Relaxed structures: La5As4Bi

In La5As4Bi, every Bi atom was replaced by P or Sb. Each began in the structure of La5As4Bi, and the atoms and the lattice relaxed within its symmetry.

La5As4Bi (R-3m), relaxed in PBEsol (VASP):
{"group": "R-3m", "cell": {"a": 4.357, "c": 54.228}, "sites": [["As", "6c", 0, 0, 0.0971], ["As", "6c", 0, 0, 0.301], ["Bi", "3b", 0, 0, 0.5], ["La", "3a", 0, 0, 0], ["La", "6c", 0, 0, 0.205], ["La", "6c", 0, 0, 0.3975]]}

La5As4P (R-3m), relaxed in PBEsol (VASP):
{"group": "R-3m", "cell": {"a": 4.303, "c": 52.664}, "sites": [["As", "6c", 0, 0, 0.1008], ["As", "6c", 0, 0, 0.2997], ["La", "3a", 0, 0, 0], ["La", "6c", 0, 0, 0.1988], ["La", "6c", 0, 0, 0.4006], ["P", "3b", 0, 0, 0.5]]}

La5As4Sb (R-3m), relaxed in PBEsol (VASP):
{"group": "R-3m", "cell": {"a": 4.357, "c": 53.744}, "sites": [["As", "6c", 0, 0, 0.0978], ["As", "6c", 0, 0, 0.3007], ["La", "3a", 0, 0, 0], ["La", "6c", 0, 0, 0.2035], ["La", "6c", 0, 0, 0.3983], ["Sb", "3b", 0, 0, 0.5]]}
